Relaxed structures from a DFT study of the coincidence interface of Cu(111) with N-terminated wurtzite AlN(000-1)

They can include metastable forms and reference structures, such as a clean host or a free molecule. Learned potentials proposed many of the starting structures, and made any amorphous part.

A periodic cell (Al36Cu89N36), relaxed in r2SCAN with the first 31 atoms held:
161
Lattice="8.849 2.1896 0 -6.3207 6.5687 0 0 0 24.7168" pbc="T T T"
Cu 6.315 3.137 1.202
Cu -1.248 3.171 1.162
Cu 0.017 5.349 1.202
Cu 5.061 5.322 1.162
Cu -5.07 5.358 1.202
Cu -2.551 5.351 1.162
Cu 1.263 7.534 1.184
Cu -0.003 0.986 1.256
Cu 2.513 0.973 1.318
Cu 3.793 3.139 1.318
Cu 1.277 3.164 1.318
Cu 2.547 5.336 1.256
Cu -1.282 7.521 1.256
N 7.164 2.67 22.944
N -0.85 3.389 22.939
N 5.052 4.868 22.939
N -2.939 5.587 22.939
N -0.003 6.318 22.944
N 2.949 7.045 22.944
N 1.268 1.198 22.953
N 4.22 1.947 22.953
N 2.095 4.13 22.953
Al 0.83 2.899 23.572
Al 3.787 3.659 23.572
Al -4.21 4.383 23.581
Al 6.729 4.369 23.581
Al -1.257 5.092 23.581
Al 1.676 5.839 23.596
Al -3.355 7.286 23.572
Al -0.411 8.024 23.596
Al 2.525 8.739 23.596
Cu -0.007 2.429 3.323
Cu 5.07 2.419 3.335
Cu 7.584 2.418 3.312
Cu -3.799 4.609 3.272
Cu -1.267 4.623 3.272
Cu 1.262 4.63 3.335
Cu 3.798 4.618 3.323
Cu 6.328 4.612 3.272
Cu -5.07 6.795 3.335
Cu -2.529 6.797 3.323
Cu 0.005 6.808 3.312
Cu 2.522 6.808 3.312
Cu 2.528 2.425 3.363
Cu -2.529 3.885 5.346
Cu -1.272 1.693 5.363
Cu 1.261 1.689 5.381
Cu 3.798 1.696 5.381
Cu 6.324 1.695 5.373
Cu -0.008 3.88 5.364
Cu 2.524 3.89 5.381
Cu 5.055 3.894 5.364
Cu -3.785 6.07 5.364
Cu -1.259 6.069 5.363
Cu 1.262 6.078 5.373
Cu 3.794 6.082 5.363
Cu 2.526 8.261 5.373
Cu -0.003 0.968 7.426
Cu 2.533 0.967 7.434
Cu 1.262 3.149 7.434
Cu -1.269 3.153 7.435
Cu 3.788 3.159 7.434
Cu 6.31 3.159 7.423
Cu -2.525 5.343 7.435
Cu 0.001 5.334 7.423
Cu 2.531 5.345 7.426
Cu 5.056 5.349 7.435
Cu -5.049 5.351 7.423
Cu -1.266 7.531 7.426
Cu 1.263 7.534 7.421
Cu 0.009 2.434 9.504
Cu 2.528 2.425 9.507
Cu 5.047 2.424 9.48
Cu 7.585 2.44 9.453
Cu -3.798 4.604 9.503
Cu -1.271 4.624 9.503
Cu 1.269 4.608 9.48
Cu 3.794 4.602 9.504
Cu 6.332 4.616 9.503
Cu -5.054 6.812 9.48
Cu -2.541 6.809 9.504
Cu -0.014 6.798 9.453
Cu 2.54 6.796 9.453
Cu 6.363 1.702 11.472
Cu 1.236 6.109 11.472
Cu 2.512 8.223 11.472
Cu -1.187 1.69 11.589
Cu 1.286 1.669 11.589
Cu 3.803 1.728 11.589
Cu -2.529 3.885 11.601
Cu 2.494 3.878 11.589
Cu 5.119 3.857 11.57
Cu -0.008 3.953 11.57
Cu -3.848 6.034 11.57
Cu 3.748 6.01 11.589
Cu -1.299 6.144 11.589
Cu 5.326 2.102 13.562
Cu 0.144 2.662 13.593
Cu 3.925 4.371 13.593
Cu -3.926 4.508 13.581
Cu 6.479 4.553 13.581
Cu -1.291 4.783 13.581
Cu 1.408 5.01 13.562
Cu -5.472 6.732 13.562
Cu -2.807 6.81 13.593
Cu 1.263 7.534 13.571
Cu 2.528 2.425 13.684
N 2.968 0.735 15.445
N 5.911 1.48 15.365
N 0.843 2.889 15.445
N 3.771 3.652 15.445
N 1.654 5.828 15.365
N 2.546 8.725 15.365
N -2.107 2.19 15.487
N -1.273 5.097 15.487
N 4.642 6.556 15.487
Al 1.264 1.184 16.03
Al 4.234 1.952 16.03
Al 7.188 2.676 15.969
Al -0.845 3.401 16.049
Al 2.085 4.139 16.03
Al 5.059 4.858 16.049
Al -2.951 5.585 16.049
Al -0.02 6.336 15.969
Al 2.943 7.022 15.969
N 1.267 1.201 17.928
N 4.218 1.945 17.928
N 7.174 2.664 17.898
N -0.838 3.397 17.948
N 2.098 4.129 17.928
N 5.052 4.854 17.948
N -2.952 5.593 17.948
N -0.003 6.33 17.898
N 2.94 7.04 17.898
Al 0.842 2.905 18.538
Al 3.786 3.645 18.538
Al 6.744 4.362 18.522
Al -1.258 5.108 18.522
Al 1.675 5.837 18.52
Al 4.625 6.563 18.522
Al -3.366 7.295 18.538
Al -0.412 8.026 18.52
Al 2.527 8.739 18.52
N 0.844 2.907 20.441
N 3.786 3.642 20.441
N 6.739 4.366 20.43
N -1.259 5.102 20.43
N 1.683 5.832 20.428
N 4.631 6.565 20.43
N -3.368 7.295 20.441
N -0.42 8.022 20.428
N 2.528 8.748 20.428
Al 1.264 1.203 21.042
Al 4.218 1.942 21.042
Al 7.164 2.667 21.037
Al -0.847 3.395 21.028
Al 2.101 4.131 21.042
Al 5.055 4.862 21.028
Al -2.946 5.586 21.028
Al 0 6.319 21.037
Al 2.947 7.047 21.037

A slab (Al36Cu88N36), relaxed in r2SCAN with the first 31 atoms held:
160
Lattice="8.849 2.1896 0 -6.3207 6.5687 0 0 0 36.0441" pbc="T T F"
N 1.267 1.196 14.071
N 4.219 1.945 14.071
N 7.164 2.667 14.062
N -0.851 3.387 14.057
N 2.095 4.127 14.071
N 5.051 4.865 14.057
N -2.94 5.584 14.057
N -0.003 6.316 14.062
N 2.949 7.043 14.062
Al 0.829 2.896 14.69
Al 3.787 3.656 14.69
Al -4.211 4.38 14.699
Al 6.729 4.367 14.699
Al -1.257 5.089 14.699
Al 1.676 5.836 14.714
Al -3.355 7.284 14.69
Al -0.412 8.021 14.714
Al 2.525 8.737 14.714
Cu 6.314 3.134 17.037
Cu -1.249 3.168 16.997
Cu -2.552 5.348 16.997
Cu 0.017 5.346 17.037
Cu 5.061 5.319 16.997
Cu -5.071 5.355 17.037
Cu 1.263 7.531 17.019
Cu -0.004 0.984 17.091
Cu 2.546 5.334 17.091
Cu -1.282 7.519 17.091
Cu 2.513 0.97 17.153
Cu 3.792 3.136 17.153
Cu 1.276 3.161 17.153
N 0.842 2.909 6.748
N 3.791 3.639 6.748
N 6.74 4.369 6.748
N -1.265 5.098 6.748
N 1.685 5.828 6.746
N 4.634 6.559 6.748
N -3.372 7.288 6.748
N -0.423 8.018 6.746
N 2.527 8.748 6.746
Al 1.263 1.206 7.114
Al 4.213 1.936 7.114
Al 7.162 2.665 7.11
Al -0.844 3.395 7.112
Al 2.105 4.125 7.114
Al 5.055 4.855 7.112
Al -2.95 5.585 7.112
Al -0.001 6.315 7.11
Al 2.948 7.045 7.11
N 1.264 1.206 9.096
N 4.213 1.937 9.096
N 7.162 2.665 9.093
N -0.843 3.394 9.095
N 2.105 4.125 9.096
N 5.054 4.855 9.095
N -2.95 5.586 9.095
N 0 6.315 9.093
N 2.948 7.045 9.093
Al 0.842 2.908 9.624
Al 3.79 3.639 9.624
Al 6.74 4.368 9.619
Al -1.264 5.098 9.619
Al 1.685 5.829 9.622
Al 4.634 6.56 9.619
Al -3.372 7.289 9.624
Al -0.423 8.017 9.622
Al 2.527 8.748 9.622
N 0.842 2.907 11.57
N 3.789 3.64 11.57
N 6.738 4.367 11.562
N -1.262 5.096 11.562
N 1.685 5.829 11.565
N 4.634 6.562 11.562
N -3.37 7.289 11.57
N -0.423 8.017 11.565
N 2.526 8.749 11.565
Al 1.263 1.203 12.131
Al 4.215 1.938 12.131
Al 7.161 2.665 12.125
Al -0.847 3.392 12.119
Al 2.103 4.127 12.131
Al 5.054 4.86 12.119
Al -2.946 5.584 12.119
Al 0 6.314 12.125
Al 2.949 7.046 12.125
Cu 7.584 2.414 19.15
Cu -3.802 4.606 19.101
Cu -1.266 4.623 19.101
Cu 6.329 4.607 19.101
Cu 0.006 6.805 19.15
Cu 2.52 6.805 19.15
Cu -0.007 2.429 19.16
Cu 2.527 2.422 19.207
Cu 5.07 2.413 19.173
Cu 1.264 4.629 19.173
Cu 3.8 4.613 19.16
Cu -5.073 6.794 19.173
Cu -2.532 6.793 19.16
Cu -1.273 1.689 21.197
Cu 1.256 1.689 21.226
Cu 3.798 1.688 21.226
Cu 6.325 1.688 21.221
Cu -2.53 3.882 21.16
Cu -0.007 3.886 21.201
Cu 2.527 3.89 21.226
Cu 5.062 3.886 21.201
Cu -3.794 6.064 21.201
Cu -1.258 6.067 21.197
Cu 1.264 6.079 21.221
Cu 3.792 6.08 21.197
Cu 2.52 8.258 21.221
Cu -1.271 3.151 23.245
Cu -2.526 5.338 23.245
Cu 5.057 5.347 23.245
Cu -0.01 0.96 23.276
Cu 2.523 0.959 23.273
Cu 6.32 3.147 23.275
Cu 1.261 3.158 23.273
Cu 3.797 3.151 23.273
Cu -5.062 5.344 23.275
Cu 0.003 5.344 23.275
Cu 2.529 5.351 23.276
Cu -1.259 7.525 23.276
Cu 1.263 7.531 23.293
Cu -0.004 2.424 25.311
Cu 2.527 2.422 25.33
Cu 5.064 2.415 25.347
Cu -3.789 4.616 25.305
Cu -1.264 4.606 25.305
Cu 1.265 4.623 25.347
Cu 3.794 4.614 25.311
Cu 6.314 4.614 25.305
Cu -5.069 6.798 25.347
Cu -2.529 6.798 25.311
Cu 7.585 2.41 25.363
Cu 0.009 6.808 25.363
Cu 2.516 6.807 25.363
Cu -1.291 1.694 27.346
Cu -1.254 6.049 27.346
Cu 3.805 6.093 27.346
Cu 1.243 1.699 27.371
Cu 3.796 1.672 27.371
Cu -2.53 3.882 27.361
Cu -0.005 3.87 27.381
Cu 2.543 3.896 27.371
Cu 5.047 3.892 27.381
Cu -3.781 6.074 27.381
Cu 6.31 1.724 27.492
Cu 1.241 6.048 27.492
Cu 2.559 8.254 27.492
Cu -3.815 4.608 29.339
Cu -1.259 4.632 29.339
Cu 6.334 4.596 29.339
Cu 2.445 0.95 29.367
Cu -0.135 1.14 29.359
Cu 3.843 3.088 29.367
Cu 1.293 3.23 29.367
Cu 2.748 5.369 29.359
Cu -1.352 7.327 29.359
Cu 1.263 7.531 29.412

A slab (Al36Cu88N36, net moment 5.9 μB), relaxed in r2SCAN with the first 31 atoms held:
160
Lattice="8.849 2.1896 0 -6.3207 6.5687 0 0 0 36.0441" pbc="T T F"
N 1.267 1.196 14.071
N 4.219 1.945 14.071
N 7.164 2.667 14.062
N -0.851 3.387 14.057
N 2.095 4.127 14.071
N 5.051 4.865 14.057
N -2.94 5.584 14.057
N -0.003 6.316 14.062
N 2.949 7.043 14.062
Al 0.829 2.896 14.69
Al 3.787 3.656 14.69
Al -4.211 4.38 14.699
Al 6.729 4.367 14.699
Al -1.257 5.089 14.699
Al 1.676 5.836 14.714
Al -3.355 7.284 14.69
Al -0.412 8.021 14.714
Al 2.525 8.737 14.714
Cu 6.314 3.134 17.037
Cu -1.249 3.168 16.997
Cu -2.552 5.348 16.997
Cu 0.017 5.346 17.037
Cu 5.061 5.319 16.997
Cu -5.071 5.355 17.037
Cu 1.263 7.531 17.019
Cu -0.004 0.984 17.091
Cu 2.546 5.334 17.091
Cu -1.282 7.519 17.091
Cu 2.513 0.97 17.153
Cu 3.792 3.136 17.153
Cu 1.276 3.161 17.153
N 0.842 2.909 6.544
N 4.635 6.558 6.543
N -0.423 8.018 6.542
N 3.791 3.639 6.771
N 6.741 4.369 6.771
N -1.265 5.098 6.771
N 1.685 5.828 6.77
N -3.372 7.288 6.771
N 2.527 8.748 6.77
Al 1.244 1.284 7.11
Al 4.29 1.913 7.109
Al 7.104 2.61 7.108
Al -0.767 3.373 7.11
Al 2.048 4.07 7.111
Al 5.036 4.933 7.109
Al -3.008 5.53 7.109
Al -0.02 6.393 7.107
Al 3.025 7.023 7.108
N 1.265 1.201 9.059
N 4.208 1.938 9.058
N 7.165 2.669 9.057
N -0.848 3.395 9.059
N 2.109 4.128 9.06
N 5.055 4.851 9.058
N -2.946 5.59 9.058
N 0.001 6.31 9.057
N 2.943 7.046 9.057
Al 0.842 2.908 9.627
Al 3.79 3.639 9.638
Al 6.74 4.368 9.634
Al -1.264 5.098 9.633
Al 1.685 5.829 9.636
Al 4.634 6.56 9.622
Al -3.372 7.289 9.638
Al -0.423 8.017 9.624
Al 2.527 8.748 9.635
N 4.634 6.562 11.547
N -0.423 8.017 11.55
N 0.842 2.907 11.555
N 3.789 3.64 11.561
N 6.738 4.367 11.554
N -1.262 5.097 11.553
N 1.685 5.829 11.557
N -3.37 7.289 11.561
N 2.526 8.748 11.556
Al 1.263 1.203 12.146
Al 4.216 1.938 12.146
Al 7.161 2.665 12.141
Al -0.846 3.392 12.135
Al 2.102 4.127 12.146
Al 5.054 4.86 12.135
Al -2.947 5.584 12.136
Al 0 6.315 12.141
Al 2.949 7.046 12.141
Cu -3.802 4.606 19.104
Cu -1.266 4.622 19.104
Cu 6.329 4.607 19.104
Cu -0.007 2.429 19.162
Cu 2.527 2.422 19.207
Cu 5.069 2.412 19.175
Cu 7.583 2.414 19.152
Cu 1.265 4.629 19.175
Cu 3.8 4.614 19.162
Cu -5.073 6.795 19.175
Cu -2.532 6.793 19.162
Cu 0.006 6.805 19.152
Cu 2.521 6.806 19.152
Cu -1.272 1.689 21.199
Cu 1.256 1.689 21.227
Cu 3.798 1.688 21.227
Cu 6.325 1.688 21.224
Cu -2.529 3.882 21.163
Cu -0.007 3.886 21.203
Cu 2.528 3.89 21.227
Cu 5.062 3.885 21.203
Cu -3.794 6.065 21.203
Cu -1.258 6.067 21.199
Cu 1.264 6.079 21.224
Cu 3.792 6.08 21.199
Cu 2.521 8.259 21.224
Cu -1.27 3.151 23.247
Cu -2.526 5.338 23.247
Cu 5.057 5.347 23.247
Cu -0.01 0.96 23.278
Cu 2.524 0.959 23.275
Cu 6.32 3.147 23.277
Cu 1.262 3.158 23.275
Cu 3.797 3.151 23.275
Cu -5.062 5.344 23.277
Cu 0.003 5.344 23.277
Cu 2.529 5.351 23.278
Cu -1.258 7.525 23.278
Cu 1.263 7.531 23.296
Cu -0.004 2.424 25.313
Cu 2.528 2.422 25.332
Cu 5.064 2.414 25.348
Cu -3.789 4.616 25.307
Cu -1.264 4.606 25.307
Cu 1.266 4.624 25.349
Cu 3.794 4.615 25.313
Cu 6.315 4.614 25.306
Cu -5.069 6.798 25.348
Cu -2.528 6.798 25.313
Cu 7.585 2.41 25.367
Cu 0.009 6.808 25.367
Cu 2.517 6.807 25.367
Cu -1.292 1.695 27.349
Cu -1.253 6.046 27.349
Cu 3.807 6.094 27.349
Cu 1.243 1.7 27.373
Cu 3.796 1.67 27.373
Cu -2.529 3.882 27.363
Cu -0.003 3.869 27.382
Cu 2.545 3.897 27.373
Cu 5.046 3.891 27.379
Cu -3.781 6.076 27.381
Cu 6.31 1.723 27.497
Cu 1.242 6.048 27.497
Cu 2.559 8.255 27.496
Cu -3.81 4.616 29.341
Cu -1.254 4.623 29.341
Cu 6.321 4.595 29.341
Cu 2.444 0.949 29.369
Cu -0.136 1.145 29.362
Cu 3.847 3.086 29.368
Cu 1.296 3.231 29.369
Cu 2.754 5.369 29.362
Cu -1.353 7.323 29.363
Cu 1.265 7.532 29.415

A slab (Al36Cu88N36), relaxed in r2SCAN with the first 31 atoms held:
160
Lattice="8.849 2.1896 0 -6.3207 6.5687 0 0 0 35.7716" pbc="T T F"
N 1.268 1.197 15.901
N 4.221 1.946 15.901
N 7.165 2.668 15.892
N -0.849 3.388 15.887
N 2.096 4.128 15.901
N 5.052 4.867 15.887
N -2.939 5.585 15.887
N -0.002 6.317 15.892
N 2.95 7.044 15.892
Al 0.83 2.898 16.519
Al 3.788 3.657 16.519
Al -4.21 4.382 16.529
Al 6.73 4.368 16.529
Al -1.256 5.09 16.529
Al 1.677 5.837 16.543
Al -3.354 7.285 16.519
Al -0.411 8.023 16.543
Al 2.526 8.738 16.543
Cu -1.247 3.169 18.826
Cu -2.551 5.35 18.826
Cu 5.062 5.321 18.826
Cu 1.264 7.533 18.849
Cu -0.003 0.985 18.92
Cu 6.315 3.136 18.866
Cu 0.018 5.347 18.866
Cu 2.548 5.335 18.92
Cu -5.069 5.356 18.866
Cu -1.281 7.52 18.92
Cu 2.514 0.971 18.983
Cu 3.793 3.137 18.983
Cu 1.278 3.162 18.983
Cu -0.288 0.573 6.528
Cu 2.089 0.823 6.457
Cu -1.777 2.625 6.518
Cu 0.668 2.866 6.511
Cu -0.84 4.933 6.543
Cu 1.575 5.203 6.543
Cu 3.129 3.08 6.602
Cu -3.355 4.861 6.567
Cu 0.396 7.356 6.628
Cu -1.954 7.059 6.803
N 8.834 2.198 8.344
N 3.767 3.633 8.338
N -4.176 4.405 8.283
N -0.436 7.972 8.335
N 6.744 4.376 8.354
N 1.684 5.827 8.369
N -3.356 7.292 8.369
N 0.834 2.92 8.478
N -1.258 5.102 8.483
Al 5.036 4.873 8.832
Al 2.978 7.052 8.834
Al 7.132 2.664 8.91
Al 1.259 1.21 8.974
Al 4.224 1.965 8.966
Al -0.855 3.389 9.013
Al 2.112 4.128 8.992
Al -2.951 5.584 9.01
Al 0.015 6.3 9.024
N 7.152 2.663 10.833
N 5.048 4.859 10.803
N 2.954 7.048 10.8
N 1.27 1.2 10.873
N 4.219 1.938 10.866
N -0.851 3.39 10.907
N 2.109 4.131 10.89
N -2.951 5.593 10.896
N 0.01 6.318 10.907
Al 4.625 6.553 11.444
Al 2.523 8.739 11.444
Al 0.843 2.906 11.48
Al 3.801 3.65 11.463
Al 6.721 4.364 11.453
Al -1.262 5.097 11.49
Al 1.706 5.841 11.474
Al -3.369 7.295 11.49
Al -0.418 8.024 11.482
N 0.844 2.906 13.386
N 3.794 3.642 13.374
N 6.731 4.364 13.366
N -1.261 5.099 13.388
N 1.693 5.834 13.379
N 4.632 6.56 13.36
N -3.368 7.294 13.389
N -0.422 8.021 13.382
N 2.524 8.746 13.361
Al 1.261 1.201 13.986
Al 4.217 1.942 13.992
Al 7.163 2.667 13.982
Al -0.849 3.389 13.975
Al 2.106 4.128 13.985
Al 5.053 4.862 13.978
Al -2.949 5.583 13.977
Al 0.004 6.316 13.984
Al 2.952 7.049 13.984
Cu -3.799 4.608 20.937
Cu -1.265 4.622 20.937
Cu 6.329 4.609 20.937
Cu -0.006 2.429 20.991
Cu 2.529 2.424 21.033
Cu 5.071 2.414 21.004
Cu 7.584 2.416 20.982
Cu 1.266 4.63 21.004
Cu 3.801 4.616 20.991
Cu -5.071 6.795 21.004
Cu -2.53 6.794 20.991
Cu 0.007 6.806 20.982
Cu 2.523 6.807 20.982
Cu -1.271 1.691 23.034
Cu -2.528 3.883 23.007
Cu -0.006 3.884 23.036
Cu 5.061 3.889 23.036
Cu -3.789 6.067 23.036
Cu -1.258 6.068 23.034
Cu 3.795 6.08 23.034
Cu 1.259 1.69 23.055
Cu 3.799 1.691 23.055
Cu 6.326 1.691 23.053
Cu 2.528 3.89 23.055
Cu 1.265 6.078 23.053
Cu 2.525 8.26 23.053
Cu -0.005 0.964 25.107
Cu 2.53 0.961 25.105
Cu -1.268 3.152 25.094
Cu 1.262 3.153 25.105
Cu 3.795 3.156 25.105
Cu 6.318 3.154 25.104
Cu -5.053 5.346 25.104
Cu -2.524 5.339 25.094
Cu 0.002 5.339 25.104
Cu 2.532 5.348 25.107
Cu 5.059 5.348 25.094
Cu -1.261 7.527 25.107
Cu 1.265 7.532 25.115
Cu -0.002 2.424 27.161
Cu 2.529 2.423 27.161
Cu 5.056 2.421 27.162
Cu 7.582 2.425 27.166
Cu -3.789 4.615 27.159
Cu -1.262 4.61 27.159
Cu 1.268 4.613 27.162
Cu 3.796 4.615 27.161
Cu 6.319 4.614 27.159
Cu -5.057 6.805 27.162
Cu -2.526 6.799 27.161
Cu 0.002 6.799 27.166
Cu 2.532 6.805 27.166
Cu -1.265 1.695 29.204
Cu 1.264 1.696 29.204
Cu 3.792 1.692 29.204
Cu 6.32 1.692 29.205
Cu -2.527 3.883 29.203
Cu 0.002 3.883 29.204
Cu 2.532 3.883 29.204
Cu 5.057 3.882 29.203
Cu -3.792 6.074 29.204
Cu -1.263 6.07 29.204
Cu 1.267 6.072 29.205
Cu 3.796 6.074 29.204
Cu 2.529 8.264 29.205

A slab (Al36Cu91N36), relaxed in r2SCAN with the first 31 atoms held:
163
Lattice="8.849 2.1896 0 -6.3207 6.5687 0 0 0 35.9698" pbc="T T F"
N 1.268 1.198 14.071
N 4.22 1.947 14.071
N 7.164 2.669 14.062
N -0.85 3.389 14.057
N 2.095 4.129 14.071
N 5.051 4.867 14.057
N -2.94 5.586 14.057
N -0.003 6.318 14.062
N 2.949 7.045 14.062
Al 0.829 2.898 14.69
Al 3.787 3.658 14.69
Al -4.21 4.382 14.699
Al 6.729 4.369 14.699
Al -1.257 5.091 14.699
Al 1.676 5.838 14.714
Al -3.355 7.286 14.69
Al -0.411 8.023 14.714
Al 2.525 8.739 14.714
Cu 6.315 3.136 17.037
Cu -1.248 3.17 16.997
Cu 0.017 5.348 17.037
Cu 5.061 5.321 16.997
Cu -5.07 5.357 17.037
Cu -2.551 5.35 16.997
Cu 1.263 7.533 17.019
Cu -0.003 0.986 17.091
Cu 2.547 5.336 17.091
Cu -1.282 7.521 17.091
Cu 2.513 0.972 17.153
Cu 3.792 3.138 17.153
Cu 1.277 3.163 17.153
N 0.842 2.911 6.746
N 3.791 3.641 6.746
N 6.741 4.371 6.741
N -1.265 5.1 6.741
N 1.685 5.83 6.74
N 4.635 6.56 6.741
N -3.372 7.291 6.746
N -0.423 8.02 6.74
N 2.528 8.751 6.74
Al 1.263 1.207 7.113
Al 4.214 1.938 7.113
Al 7.162 2.668 7.103
Al -0.844 3.397 7.108
Al 2.106 4.128 7.113
Al 5.056 4.858 7.108
Al -2.95 5.587 7.108
Al -0.001 6.316 7.103
Al 2.949 7.047 7.103
N 1.264 1.207 9.094
N 4.213 1.939 9.094
N 7.162 2.667 9.088
N -0.843 3.396 9.091
N 2.105 4.127 9.094
N 5.054 4.857 9.091
N -2.95 5.588 9.091
N 0 6.317 9.088
N 2.948 7.047 9.088
Al 0.842 2.91 9.622
Al 3.791 3.641 9.622
Al 6.74 4.369 9.616
Al -1.263 5.1 9.616
Al 1.685 5.831 9.619
Al 4.634 6.562 9.616
Al -3.371 7.291 9.622
Al -0.422 8.019 9.619
Al 2.527 8.75 9.619
N 0.842 2.909 11.569
N 3.79 3.642 11.569
N 6.738 4.369 11.56
N -1.262 5.099 11.56
N 1.686 5.831 11.563
N 4.634 6.564 11.56
N -3.37 7.291 11.569
N -0.422 8.019 11.563
N 2.526 8.75 11.563
Al 1.263 1.205 12.13
Al 4.216 1.94 12.13
Al 7.161 2.667 12.124
Al -0.847 3.394 12.119
Al 2.103 4.129 12.13
Al 5.054 4.862 12.119
Al -2.946 5.586 12.119
Al 0 6.316 12.124
Al 2.949 7.048 12.124
Cu 7.584 2.417 19.148
Cu -3.8 4.608 19.103
Cu -1.266 4.623 19.103
Cu 6.329 4.611 19.103
Cu 0.006 6.807 19.148
Cu 2.521 6.807 19.148
Cu -0.007 2.43 19.158
Cu 2.527 2.424 19.202
Cu 5.071 2.415 19.172
Cu 1.264 4.631 19.172
Cu 3.8 4.617 19.158
Cu -5.073 6.795 19.172
Cu -2.531 6.795 19.158
Cu -1.272 1.693 21.197
Cu 1.258 1.69 21.221
Cu 3.798 1.692 21.221
Cu 6.325 1.692 21.218
Cu -2.529 3.884 21.17
Cu -0.008 3.885 21.2
Cu 2.527 3.891 21.221
Cu 5.06 3.89 21.2
Cu -3.791 6.067 21.2
Cu -1.26 6.069 21.197
Cu 1.263 6.079 21.218
Cu 3.793 6.08 21.197
Cu 2.523 8.26 21.218
Cu -0.006 0.965 23.272
Cu 2.529 0.962 23.271
Cu -1.27 3.153 23.259
Cu 1.26 3.155 23.271
Cu 3.794 3.157 23.271
Cu 6.317 3.155 23.269
Cu -5.055 5.346 23.269
Cu -2.526 5.34 23.259
Cu 0 5.341 23.269
Cu 2.53 5.349 23.272
Cu 5.057 5.349 23.259
Cu -1.262 7.528 23.272
Cu 1.263 7.533 23.28
Cu -0.004 2.425 25.329
Cu 2.527 2.424 25.33
Cu 5.055 2.422 25.331
Cu 7.581 2.425 25.335
Cu -3.792 4.615 25.327
Cu -1.265 4.612 25.327
Cu 1.266 4.614 25.331
Cu 3.794 4.616 25.329
Cu 6.318 4.615 25.327
Cu -5.059 6.805 25.331
Cu -2.529 6.801 25.329
Cu 0 6.801 25.335
Cu 2.53 6.806 25.335
Cu -1.267 1.696 27.388
Cu 1.262 1.696 27.386
Cu 3.791 1.693 27.386
Cu 6.319 1.693 27.389
Cu -2.529 3.884 27.386
Cu 0 3.885 27.386
Cu 2.53 3.884 27.386
Cu 5.056 3.883 27.386
Cu -3.794 6.074 27.386
Cu -1.266 6.071 27.388
Cu 1.265 6.073 27.389
Cu 3.794 6.074 27.388
Cu 2.527 8.265 27.389
Cu -0.001 0.966 29.428
Cu 2.526 0.965 29.427
Cu -1.265 3.155 29.428
Cu 1.264 3.155 29.427
Cu 3.792 3.153 29.427
Cu 6.32 3.154 29.428
Cu -5.058 5.344 29.428
Cu -2.53 5.343 29.428
Cu 0 5.344 29.428
Cu 2.529 5.344 29.428
Cu 5.057 5.343 29.428
Cu -1.266 7.532 29.428
Cu 1.263 7.533 29.429
